Relaxed structures from a DFT study of 2,2,6,6-tetramethyl-3,5-heptanedione (enol) adsorbed on amorphous SiO2 with 2.1 OSiMe3 and 2.1 OH per nm²

They can include metastable forms and reference structures, such as a clean host or a free molecule. Learned potentials proposed many of the starting structures, and made any amorphous part.

The free adsorbate (C11H20O2), relaxed in r2SCAN+rVV10:
33
C11H20O2
C -2.194 1.868 -1.139
C -2.239 0.335 -1.242
C -2.892 -0.072 -2.559
C -3.044 -0.237 -0.067
C -0.803 -0.184 -1.192
O -0.31 -0.729 -2.205
C -0.032 -0.021 0.004
C 1.268 -0.463 0.046
O 1.814 -1.038 -1.005
C 2.197 -0.342 1.232
C 2.722 -1.744 1.579
C 1.501 0.258 2.45
C 3.373 0.556 0.816
H -1.749 2.197 -0.199
H -3.209 2.268 -1.195
H -1.614 2.295 -1.96
H -2.926 -1.157 -2.663
H -2.34 0.322 -3.411
H -3.913 0.313 -2.594
H -2.648 0.08 0.898
H -3.051 -1.328 -0.091
H -4.078 0.11 -0.133
H -0.467 0.45 0.869
H 1.068 -1.034 -1.716
H 3.236 -2.188 0.729
H 3.421 -1.674 2.414
H 1.904 -2.405 1.872
H 2.209 0.311 3.279
H 1.144 1.27 2.253
H 0.655 -0.353 2.77
H 4.08 0.638 1.644
H 3.026 1.559 0.561
H 3.893 0.141 -0.046

A slab (C9H36O60Si32), relaxed in r2SCAN+rVV10 with the first 34 atoms held:
137
Lattice="12.0481 0 0 -0.1842 12.0409 0 0 0 31" pbc="T T F"
H 6.495 8.504 5
H 1.397 2.37 5.221
H 5.891 4.253 5.189
H 11.44 11.547 5.236
O 0.269 11.591 5.618
O 0.771 2.226 5.933
O 8.161 3.645 6.092
H 10.633 4.226 6.212
Si 6.606 3.958 6.436
Si 6.571 8.685 6.449
Si 0.771 0.764 6.654
O 7.192 10.182 6.744
H 2.94 4.14 6.884
Si 9.444 3.98 7.027
O 5.941 2.668 7.147
O 7.549 7.546 7.092
O 5.076 8.57 7.086
O 2.237 0.405 7.21
O 6.488 5.182 7.481
O 9.145 0.083 7.704
O 11.695 0.874 7.784
O 9.067 5.368 7.81
O 3.884 10.753 7.875
O 9.703 2.679 7.951
Si 7.654 6.183 7.968
Si 7.948 10.878 8
Si 3.326 0.06 8.346
Si 10.2 1.178 8.301
Si 4.285 9.267 8.312
O 8.806 9.659 8.647
O 2.967 8.441 8.835
O 6.863 11.426 9.101
O 5.329 9.28 9.562
O 2.308 11.819 9.685
Si 3.016 4.296 8.331
O 3.021 5.893 8.454
O 4.473 1.162 8.66
Si 5.365 2.513 8.665
O 4.385 3.744 8.991
O 1.807 3.602 9.162
O 7.318 6.439 9.528
Si 2.854 7.018 9.57
O 6.538 2.611 9.796
O 10.338 1.093 9.907
Si 9.203 9.472 10.21
O 1.412 6.781 10.274
O 10.682 10.022 10.473
O 11.74 3.254 10.566
O 4.142 7.023 10.572
Si 1.307 3.317 10.681
O 9.01 7.964 10.72
Si 7.101 11.477 10.701
O 9.044 3.164 10.79
Si 10.458 2.351 10.937
Si 4.968 8.394 10.91
Si 7.607 2.43 11.003
Si 7.667 7.078 10.965
Si 2.011 0.293 11.139
O 7.937 0.849 11.079
O 8.177 10.352 11.103
O 1.983 1.927 11.222
O 0.319 11.836 11.366
O 6.412 7.986 11.504
O 1.696 4.58 11.653
Si 1.166 6.126 11.745
O 5.846 11.266 11.697
O 3.962 9.243 11.846
Si 11.406 10.621 11.787
O 7.965 6.004 12.118
O 11.7 6.159 12.327
O 0.238 9.38 12.33
O 2.758 11.619 12.264
O 10.72 1.829 12.436
O 7.093 2.774 12.503
O 1.94 7.195 12.712
O 10.306 11.253 12.825
Si 3.359 10.267 12.945
Si 1.14 8.485 13.34
H 7.962 10.253 13.328
Si 5.947 11.223 13.343
Si 10.282 0.704 13.505
H 4.304 3.4 13.684
Si 8.306 6.24 13.706
Si 7.328 1.85 13.836
O 9.713 7.056 13.796
O 7.141 10.239 13.836
O 6.21 0.692 13.876
O 8.744 1.062 13.895
H 5.247 4.886 13.863
Si 11.242 6.56 13.861
O 2.269 9.505 13.877
O 4.565 10.657 13.933
H 6.984 8.003 14.212
C 4.649 4.147 14.403
O 8.591 4.853 14.443
O 7.13 7.077 14.44
O 0.095 7.838 14.386
H 7.935 4.198 14.73
O 11.181 0.758 14.828
H 3.768 4.667 14.788
O 11.521 5.325 14.828
O 7.066 2.79 15.122
H 10.543 9.675 15.206
H 0.508 2.652 15.725
H 1.301 10.982 15.715
H 4.403 1.226 15.829
Si 5.623 3.378 15.79
H 9.087 10.508 15.768
H 1.875 3.757 15.867
C 10.138 10.308 15.997
Si 11.101 11.886 16.225
C 0.931 3.458 16.329
Si 11.809 4.902 16.404
C 0.856 11.563 16.526
H 1.598 0.457 16.613
C 4.715 1.961 16.574
H 6.628 5.502 16.556
H 9.698 3.644 16.686
H 1.489 6.637 16.809
H 10.161 9.725 16.922
C 6.152 4.645 17.038
H 3.818 2.326 17.081
C 10.191 4.467 17.207
H 9.511 5.322 17.179
H 5.333 1.45 17.315
H 1.154 3.063 17.323
C 0.55 6.343 17.285
H -0.105 7.218 17.284
H 9.493 1.091 17.386
H 1.002 10.999 17.451
C 10.53 0.829 17.611
H 5.286 5.016 17.591
H 11.075 1.756 17.797
H 6.856 4.222 17.758
H 10.33 4.178 18.252
H 0.765 6.087 18.325
H 10.533 0.246 18.536
